Relaxed structures from a DFT study of these cases:
- atomic H on the Cu(100) surface; 1.7 H atoms/nm²
- subsurface interstitial H under the Cu(100) surface; 1.7 H atoms/nm²
- inward diffusion of H at the Cu(100) surface; 1.7 H atoms/nm²
- outward diffusion of H at the Cu(100) surface; 1.7 H atoms/nm²
- the transition state for diffusion of H into the Cu(100) surface; 1.7 H atoms/nm²

They can include metastable forms, forms that only their symmetry keeps from distorting, and reference structures, such as a clean host or a free molecule. Many lattices were held, and may come from another functional. Learned potentials proposed many of the starting structures, and made any amorphous part.

A slab (63 Cu and 1 H atoms), relaxed in rev-vdW-DF2 with the first 18 atoms held:
64
Lattice="7.6515 0 0 0 7.6515 0 0 0 24.3" pbc="T T F"
Cu 1.275 1.275 5.5
Cu 3.826 1.275 5.5
Cu 6.376 1.275 5.5
Cu 1.275 3.826 5.5
Cu 3.826 3.826 5.5
Cu 6.376 3.826 5.5
Cu 1.275 6.376 5.5
Cu 3.826 6.376 5.5
Cu 6.376 6.376 5.5
Cu 0 0 7.303
Cu 2.55 0 7.303
Cu 5.101 0 7.303
Cu 0 2.55 7.303
Cu 2.55 2.55 7.303
Cu 5.101 2.55 7.303
Cu 0 5.101 7.303
Cu 2.55 5.101 7.303
Cu 5.101 5.101 7.303
Cu 1.274 1.277 9.11
Cu 3.826 1.277 9.112
Cu 6.377 1.277 9.11
Cu 1.277 3.826 9.11
Cu 3.826 3.828 9.111
Cu 6.375 3.826 9.11
Cu 1.277 6.377 9.109
Cu 3.826 6.375 9.111
Cu 6.375 6.377 9.109
Cu 0 0.001 10.917
Cu 2.553 0.006 10.917
Cu 5.098 0.006 10.917
Cu 2.554 2.548 10.917
Cu 5.098 2.548 10.917
Cu 0 2.552 10.917
Cu 0 5.103 10.92
Cu 2.549 5.103 10.918
Cu 5.102 5.103 10.918
Cu 1.281 1.278 12.722
Cu 6.371 1.278 12.721
Cu 1.282 3.821 12.723
Cu 3.826 3.822 12.721
Cu 6.37 3.821 12.723
Cu 1.282 6.386 12.723
Cu 3.826 6.384 12.72
Cu 6.369 6.386 12.723
Cu 3.826 1.279 12.759
Cu 0 0.005 14.526
Cu 0.001 2.553 14.526
Cu 0 5.106 14.471
Cu 2.55 5.106 14.524
Cu 5.102 5.106 14.524
Cu 2.539 2.566 14.553
Cu 5.113 2.567 14.553
Cu 2.539 7.644 14.553
Cu 5.112 7.644 14.553
Cu 1.271 1.281 16.29
Cu 3.826 1.281 16.294
Cu 6.381 1.282 16.29
Cu 1.264 3.846 16.325
Cu 3.827 3.838 16.287
Cu 6.39 3.846 16.324
Cu 1.263 6.371 16.325
Cu 3.825 6.374 16.289
Cu 6.388 6.371 16.324
H 0.003 5.101 16.914

A slab (63 Cu and 1 H atoms), relaxed in rev-vdW-DF2 with the first 18 atoms held:
64
Lattice="7.6515 0 0 0 7.6515 0 0 0 24.3" pbc="T T F"
Cu 1.275 1.275 5.5
Cu 3.826 1.275 5.5
Cu 6.376 1.275 5.5
Cu 1.275 3.826 5.5
Cu 3.826 3.826 5.5
Cu 6.376 3.826 5.5
Cu 1.275 6.376 5.5
Cu 3.826 6.376 5.5
Cu 6.376 6.376 5.5
Cu 0 0 7.303
Cu 2.55 0 7.303
Cu 5.101 0 7.303
Cu 0 2.55 7.303
Cu 2.55 2.55 7.303
Cu 5.101 2.55 7.303
Cu 0 5.101 7.303
Cu 2.55 5.101 7.303
Cu 5.101 5.101 7.303
Cu 1.276 1.276 9.108
Cu 3.826 1.277 9.109
Cu 6.376 1.276 9.111
Cu 1.276 3.825 9.11
Cu 3.826 3.825 9.11
Cu 6.375 3.823 9.11
Cu 1.276 6.377 9.109
Cu 3.826 6.377 9.11
Cu 6.376 6.379 9.109
Cu 0.001 0.001 10.918
Cu 2.55 0.001 10.919
Cu 5.1 0.002 10.918
Cu 0.001 2.551 10.918
Cu 2.55 2.552 10.919
Cu 5.1 2.551 10.919
Cu 2.55 5.103 10.916
Cu 5.108 5.103 10.91
Cu 7.645 5.103 10.91
Cu 1.273 1.278 12.727
Cu 3.829 1.278 12.727
Cu 6.376 1.278 12.722
Cu 1.269 3.833 12.717
Cu 3.833 3.833 12.717
Cu 6.376 3.82 12.732
Cu 1.269 6.374 12.717
Cu 3.833 6.374 12.717
Cu 6.376 6.386 12.732
Cu 0.015 0.015 14.544
Cu 5.088 0.016 14.544
Cu 0.015 2.543 14.543
Cu 5.087 2.542 14.543
Cu 2.55 2.558 14.506
Cu 2.55 5.105 14.522
Cu 5.106 5.105 14.528
Cu 7.648 5.105 14.529
Cu 2.55 7.649 14.505
Cu 6.375 1.279 16.283
Cu 1.275 3.844 16.28
Cu 3.829 3.845 16.278
Cu 6.376 3.824 16.282
Cu 1.275 6.366 16.281
Cu 3.829 6.366 16.279
Cu 6.376 6.384 16.283
Cu 1.291 1.279 16.353
Cu 3.806 1.28 16.352
H 2.549 1.272 17.419

A slab (63 Cu and 1 H atoms), relaxed in rev-vdW-DF2 with the first 18 atoms held:
64
Lattice="7.6515 0 0 0 7.6515 0 0 0 24.3" pbc="T T F"
Cu 1.275 1.275 5.5
Cu 3.826 1.275 5.5
Cu 6.376 1.275 5.5
Cu 1.275 3.826 5.5
Cu 3.826 3.826 5.5
Cu 6.376 3.826 5.5
Cu 1.275 6.376 5.5
Cu 3.826 6.376 5.5
Cu 6.376 6.376 5.5
Cu 0 0 7.303
Cu 2.55 0 7.303
Cu 5.101 0 7.303
Cu 0 2.55 7.303
Cu 2.55 2.55 7.303
Cu 5.101 2.55 7.303
Cu 0 5.101 7.303
Cu 2.55 5.101 7.303
Cu 5.101 5.101 7.303
Cu 1.276 1.276 9.108
Cu 3.826 1.276 9.11
Cu 6.377 1.275 9.11
Cu 1.276 3.828 9.111
Cu 3.826 3.826 9.108
Cu 6.377 3.826 9.108
Cu 1.276 6.374 9.111
Cu 3.826 6.376 9.109
Cu 6.377 6.376 9.109
Cu 0.001 0.002 10.914
Cu 2.551 0.002 10.914
Cu 0.001 2.549 10.914
Cu 2.551 2.549 10.913
Cu 5.102 2.552 10.915
Cu 2.556 5.101 10.916
Cu 5.102 5.101 10.911
Cu 7.647 5.101 10.916
Cu 5.103 7.65 10.916
Cu 1.278 1.276 12.718
Cu 3.831 1.276 12.721
Cu 6.375 1.276 12.721
Cu 1.278 3.83 12.713
Cu 3.83 3.824 12.726
Cu 6.375 3.824 12.726
Cu 1.277 6.372 12.712
Cu 3.83 6.376 12.725
Cu 6.375 6.377 12.725
Cu 0.012 2.557 14.517
Cu 2.544 2.557 14.517
Cu 5.104 2.571 14.541
Cu 0.011 5.102 14.527
Cu 2.543 5.102 14.527
Cu 5.103 5.102 14.536
Cu 0.012 7.644 14.516
Cu 2.544 7.645 14.517
Cu 5.104 7.63 14.537
H 5.105 1.27 15.731
Cu 1.279 1.272 16.303
Cu 1.277 3.81 16.295
Cu 3.809 3.847 16.297
Cu 6.394 3.847 16.297
Cu 1.277 6.385 16.295
Cu 3.809 6.363 16.296
Cu 6.395 6.363 16.296
Cu 3.64 1.28 16.391
Cu 6.57 1.28 16.391

A slab (63 Cu and 1 H atoms), relaxed in rev-vdW-DF2 with the first 18 atoms held:
64
Lattice="7.6515 0 0 0 7.6515 0 0 0 24.3" pbc="T T F"
Cu 1.275 1.275 5.5
Cu 3.826 1.275 5.5
Cu 6.376 1.275 5.5
Cu 1.275 3.826 5.5
Cu 3.826 3.826 5.5
Cu 6.376 3.826 5.5
Cu 1.275 6.376 5.5
Cu 3.826 6.376 5.5
Cu 6.376 6.376 5.5
Cu 0 0 7.303
Cu 2.55 0 7.303
Cu 5.101 0 7.303
Cu 0 2.55 7.303
Cu 2.55 2.55 7.303
Cu 5.101 2.55 7.303
Cu 0 5.101 7.303
Cu 2.55 5.101 7.303
Cu 5.101 5.101 7.303
Cu 1.276 1.274 9.106
Cu 3.824 1.274 9.114
Cu 6.377 1.274 9.113
Cu 1.276 3.828 9.107
Cu 3.824 3.828 9.114
Cu 6.377 3.828 9.114
Cu 1.275 6.376 9.118
Cu 3.823 6.376 9.107
Cu 6.377 6.376 9.106
Cu 0.01 2.551 10.915
Cu 2.541 2.551 10.915
Cu 5.101 2.55 10.895
Cu 0.002 5.104 10.923
Cu 2.548 5.104 10.923
Cu 5.101 5.111 10.915
Cu 0.002 7.65 10.923
Cu 2.548 7.65 10.923
Cu 5.101 7.642 10.915
Cu 3.793 1.246 12.745
Cu 6.407 1.245 12.745
Cu 1.275 1.278 12.743
Cu 1.276 3.824 12.742
Cu 3.793 3.859 12.745
Cu 6.406 3.859 12.745
Cu 1.276 6.376 12.746
Cu 3.828 6.376 12.742
Cu 6.374 6.376 12.743
H 5.102 2.55 12.753
Cu 0 0 14.566
Cu 2.55 0 14.566
Cu 0.012 2.551 14.572
Cu 2.539 2.551 14.572
Cu 5.101 2.551 14.6
Cu 0 5.102 14.566
Cu 2.55 5.102 14.566
Cu 5.101 5.113 14.572
Cu 5.101 7.64 14.572
Cu 1.276 1.272 16.334
Cu 3.823 1.274 16.324
Cu 6.378 1.274 16.324
Cu 1.275 3.832 16.334
Cu 3.822 3.83 16.325
Cu 6.378 3.83 16.324
Cu 1.276 6.377 16.319
Cu 3.821 6.377 16.334
Cu 6.38 6.377 16.334

A slab (63 Cu and 1 H atoms), relaxed in rev-vdW-DF2 with the first 18 atoms held:
64
Lattice="7.6515 0 0 0 7.6515 0 0 0 24.3" pbc="T T F"
Cu 1.275 1.275 5.5
Cu 3.826 1.275 5.5
Cu 6.376 1.275 5.5
Cu 1.275 3.826 5.5
Cu 3.826 3.826 5.5
Cu 6.376 3.826 5.5
Cu 1.275 6.376 5.5
Cu 3.826 6.376 5.5
Cu 6.376 6.376 5.5
Cu 0 0 7.303
Cu 2.55 0 7.303
Cu 5.101 0 7.303
Cu 0 2.55 7.303
Cu 2.55 2.55 7.303
Cu 5.101 2.55 7.303
Cu 0 5.101 7.303
Cu 2.55 5.101 7.303
Cu 5.101 5.101 7.303
Cu 1.279 1.269 9.109
Cu 3.821 1.269 9.11
Cu 6.375 1.268 9.107
Cu 1.279 3.833 9.11
Cu 3.821 3.833 9.11
Cu 6.375 3.834 9.107
Cu 1.279 6.375 9.115
Cu 3.823 6.375 9.116
Cu 6.376 6.375 9.115
Cu 0.066 2.548 10.886
Cu 2.549 2.55 10.941
Cu 5.031 2.549 10.886
Cu 0.007 5.109 10.933
Cu 2.551 5.102 10.939
Cu 5.096 5.109 10.934
Cu 0.007 7.64 10.932
Cu 2.551 7.65 10.939
Cu 5.096 7.64 10.933
H 6.374 2.547 11.871
Cu 6.377 1.194 12.819
Cu 1.286 1.266 12.769
Cu 3.816 1.267 12.77
Cu 1.286 3.833 12.77
Cu 3.816 3.833 12.771
Cu 6.377 3.9 12.82
Cu 1.277 6.374 12.764
Cu 3.827 6.374 12.765
Cu 6.377 6.373 12.766
Cu 0.011 2.547 14.596
Cu 2.551 2.548 14.581
Cu 5.095 2.547 14.596
Cu 0.009 5.104 14.599
Cu 2.551 5.107 14.588
Cu 5.096 5.104 14.599
Cu 0.009 7.644 14.598
Cu 2.551 7.642 14.587
Cu 5.097 7.644 14.598
Cu 1.282 1.273 16.349
Cu 3.823 1.273 16.348
Cu 6.378 1.274 16.343
Cu 1.282 3.824 16.349
Cu 3.822 3.824 16.348
Cu 6.378 3.822 16.343
Cu 1.277 6.374 16.354
Cu 3.828 6.374 16.353
Cu 6.378 6.374 16.361

A slab (63 Cu and 1 H atoms), relaxed in rev-vdW-DF2 with the first 18 atoms held:
64
Lattice="7.6515 0 0 0 7.6515 0 0 0 24.3" pbc="T T F"
Cu 1.275 1.275 5.5
Cu 3.826 1.275 5.5
Cu 6.376 1.275 5.5
Cu 1.275 3.826 5.5
Cu 3.826 3.826 5.5
Cu 6.376 3.826 5.5
Cu 1.275 6.376 5.5
Cu 3.826 6.376 5.5
Cu 6.376 6.376 5.5
Cu 0 0 7.303
Cu 2.55 0 7.303
Cu 5.101 0 7.303
Cu 0 2.55 7.303
Cu 2.55 2.55 7.303
Cu 5.101 2.55 7.303
Cu 0 5.101 7.303
Cu 2.55 5.101 7.303
Cu 5.101 5.101 7.303
Cu 1.276 1.274 9.108
Cu 3.826 1.275 9.108
Cu 6.376 1.274 9.108
Cu 1.276 3.825 9.108
Cu 3.826 3.824 9.107
Cu 6.376 3.826 9.107
Cu 1.275 6.376 9.108
Cu 3.826 6.375 9.108
Cu 6.377 6.376 9.108
Cu 0 0.001 10.913
Cu 2.547 0.001 10.914
Cu 5.105 0.001 10.914
Cu 0 2.548 10.917
Cu 2.548 2.548 10.91
Cu 5.104 2.548 10.91
Cu 0 5.098 10.912
Cu 2.547 5.096 10.913
Cu 5.105 5.096 10.913
Cu 1.274 1.276 12.725
Cu 3.826 1.283 12.719
Cu 6.378 1.276 12.725
Cu 1.274 3.82 12.725
Cu 3.826 3.811 12.719
Cu 6.378 3.82 12.725
Cu 1.266 6.373 12.72
Cu 3.826 6.372 12.679
Cu 6.386 6.373 12.72
H 3.825 6.366 14.432
Cu 2.524 0.023 14.549
Cu 5.127 0.023 14.549
Cu 0 2.548 14.541
Cu 2.554 2.545 14.547
Cu 5.097 2.545 14.547
Cu 0 5.102 14.545
Cu 2.525 5.071 14.547
Cu 5.126 5.071 14.547
Cu 0 7.646 14.545
Cu 1.27 1.28 16.31
Cu 3.826 1.265 16.324
Cu 6.382 1.28 16.31
Cu 1.271 3.818 16.31
Cu 3.826 3.815 16.325
Cu 6.381 3.818 16.31
Cu 1.271 6.374 16.321
Cu 6.38 6.373 16.321
Cu 3.825 6.365 16.369

A slab (63 Cu and 1 H atoms), relaxed in rev-vdW-DF2 with the first 18 atoms held:
64
Lattice="7.6515 0 0 0 7.6515 0 0 0 24.3" pbc="T T F"
Cu 1.275 1.275 5.5
Cu 3.826 1.275 5.5
Cu 6.376 1.275 5.5
Cu 1.275 3.826 5.5
Cu 3.826 3.826 5.5
Cu 6.376 3.826 5.5
Cu 1.275 6.376 5.5
Cu 3.826 6.376 5.5
Cu 6.376 6.376 5.5
Cu 0 0 7.303
Cu 2.55 0 7.303
Cu 5.101 0 7.303
Cu 0 2.55 7.303
Cu 2.55 2.55 7.303
Cu 5.101 2.55 7.303
Cu 0 5.101 7.303
Cu 2.55 5.101 7.303
Cu 5.101 5.101 7.303
Cu 1.273 1.275 9.111
Cu 3.826 1.276 9.107
Cu 6.379 1.275 9.111
Cu 1.275 3.826 9.107
Cu 3.826 3.826 9.109
Cu 6.376 3.826 9.107
Cu 1.275 6.377 9.108
Cu 3.826 6.377 9.109
Cu 6.376 6.377 9.108
Cu 2.551 0.001 10.912
Cu 5.101 0.001 10.912
Cu 0 2.555 10.914
Cu 2.552 2.551 10.91
Cu 5.1 2.551 10.91
Cu 0 5.102 10.91
Cu 2.548 5.102 10.912
Cu 5.104 5.102 10.911
Cu 0 7.645 10.916
Cu 1.273 1.277 12.708
Cu 3.826 1.278 12.713
Cu 6.379 1.277 12.708
Cu 1.278 3.829 12.721
Cu 3.826 3.831 12.716
Cu 6.374 3.829 12.721
Cu 1.278 6.374 12.722
Cu 3.826 6.373 12.716
Cu 6.374 6.373 12.722
Cu 0.001 0.008 14.521
Cu 2.544 0.01 14.513
Cu 5.108 0.01 14.512
Cu 0 2.541 14.52
Cu 2.545 2.545 14.514
Cu 5.107 2.545 14.514
Cu 0 5.1 14.53
Cu 2.533 5.102 14.535
Cu 5.119 5.102 14.535
H 3.823 5.115 15.735
Cu 1.288 1.273 16.29
Cu 3.825 1.29 16.303
Cu 6.364 1.272 16.29
Cu 1.259 3.804 16.29
Cu 6.393 3.804 16.29
Cu 1.26 6.39 16.289
Cu 6.394 6.389 16.29
Cu 3.827 3.651 16.384
Cu 3.828 6.583 16.385

A slab (63 Cu and 1 H atoms), relaxed in rev-vdW-DF2 with the first 18 atoms held:
64
Lattice="7.6515 0 0 0 7.6515 0 0 0 24.3" pbc="T T F"
Cu 1.275 1.275 5.5
Cu 3.826 1.275 5.5
Cu 6.376 1.275 5.5
Cu 1.275 3.826 5.5
Cu 3.826 3.826 5.5
Cu 6.376 3.826 5.5
Cu 1.275 6.376 5.5
Cu 3.826 6.376 5.5
Cu 6.376 6.376 5.5
Cu 0 0 7.303
Cu 2.55 0 7.303
Cu 5.101 0 7.303
Cu 0 2.55 7.303
Cu 2.55 2.55 7.303
Cu 5.101 2.55 7.303
Cu 0 5.101 7.303
Cu 2.55 5.101 7.303
Cu 5.101 5.101 7.303
Cu 1.277 1.276 9.109
Cu 3.826 1.276 9.107
Cu 6.375 1.276 9.109
Cu 1.272 3.825 9.109
Cu 3.826 3.827 9.112
Cu 6.379 3.825 9.109
Cu 1.272 6.377 9.109
Cu 3.826 6.376 9.112
Cu 6.38 6.377 9.109
Cu 0 0.005 10.924
Cu 2.542 0.006 10.912
Cu 5.11 0.006 10.912
Cu 0 2.545 10.924
Cu 2.542 2.547 10.912
Cu 5.11 2.547 10.912
Cu 0 5.101 10.927
Cu 2.54 5.103 10.912
Cu 5.111 5.103 10.912
Cu 1.274 1.276 12.743
Cu 3.826 1.279 12.738
Cu 6.377 1.276 12.743
Cu 1.267 3.82 12.741
Cu 3.826 3.754 12.688
Cu 6.385 3.82 12.741
Cu 1.267 6.381 12.74
Cu 6.385 6.381 12.74
Cu 3.826 6.456 12.687
H 3.826 5.106 13.637
Cu 0 0 14.562
Cu 2.543 0.012 14.568
Cu 5.109 0.012 14.568
Cu 0 2.55 14.562
Cu 2.544 2.542 14.567
Cu 5.108 2.542 14.567
Cu 0 5.102 14.572
Cu 2.485 5.103 14.627
Cu 5.167 5.103 14.627
Cu 1.268 1.276 16.333
Cu 3.826 1.277 16.32
Cu 6.383 1.276 16.333
Cu 1.267 3.809 16.344
Cu 3.826 3.812 16.343
Cu 6.385 3.809 16.344
Cu 1.267 6.392 16.345
Cu 3.826 6.389 16.343
Cu 6.385 6.392 16.345

A slab (63 Cu and 1 H atoms), relaxed in rev-vdW-DF2 with the first 18 atoms held:
64
Lattice="7.6515 0 0 0 7.6515 0 0 0 24.3" pbc="T T F"
Cu 1.275 1.275 5.5
Cu 3.826 1.275 5.5
Cu 6.376 1.275 5.5
Cu 1.275 3.826 5.5
Cu 3.826 3.826 5.5
Cu 6.376 3.826 5.5
Cu 1.275 6.376 5.5
Cu 3.826 6.376 5.5
Cu 6.376 6.376 5.5
Cu 0 0 7.303
Cu 2.55 0 7.303
Cu 5.101 0 7.303
Cu 0 2.55 7.303
Cu 2.55 2.55 7.303
Cu 5.101 2.55 7.303
Cu 0 5.101 7.303
Cu 2.55 5.101 7.303
Cu 5.101 5.101 7.303
Cu 1.276 1.275 9.108
Cu 3.826 1.275 9.108
Cu 6.376 1.275 9.108
Cu 1.275 3.825 9.108
Cu 3.826 3.826 9.108
Cu 6.377 3.825 9.108
Cu 1.276 6.375 9.108
Cu 3.826 6.376 9.108
Cu 6.376 6.375 9.108
Cu 2.547 0 10.912
Cu 5.104 0 10.912
Cu 0 2.546 10.913
Cu 2.547 2.546 10.914
Cu 5.104 2.546 10.914
Cu 0 5.103 10.913
Cu 2.547 5.103 10.914
Cu 5.104 5.103 10.914
Cu 0 7.65 10.918
Cu 1.274 1.272 12.726
Cu 3.826 1.265 12.721
Cu 6.378 1.272 12.726
Cu 1.266 3.823 12.72
Cu 3.826 3.826 12.681
Cu 6.386 3.823 12.72
Cu 1.274 6.375 12.726
Cu 3.826 6.386 12.717
Cu 6.377 6.375 12.726
H 3.826 3.835 14.438
Cu 0 2.551 14.546
Cu 0 5.096 14.545
Cu 2.528 5.123 14.547
Cu 5.123 5.123 14.547
Cu 0 7.649 14.541
Cu 2.553 7.648 14.546
Cu 5.098 7.648 14.546
Cu 2.526 2.524 14.551
Cu 5.125 2.523 14.551
Cu 1.271 1.268 16.309
Cu 3.826 1.267 16.322
Cu 6.381 1.268 16.309
Cu 1.271 3.824 16.322
Cu 6.38 3.824 16.322
Cu 1.271 6.377 16.309
Cu 3.826 6.376 16.325
Cu 6.38 6.377 16.309
Cu 3.826 3.819 16.384
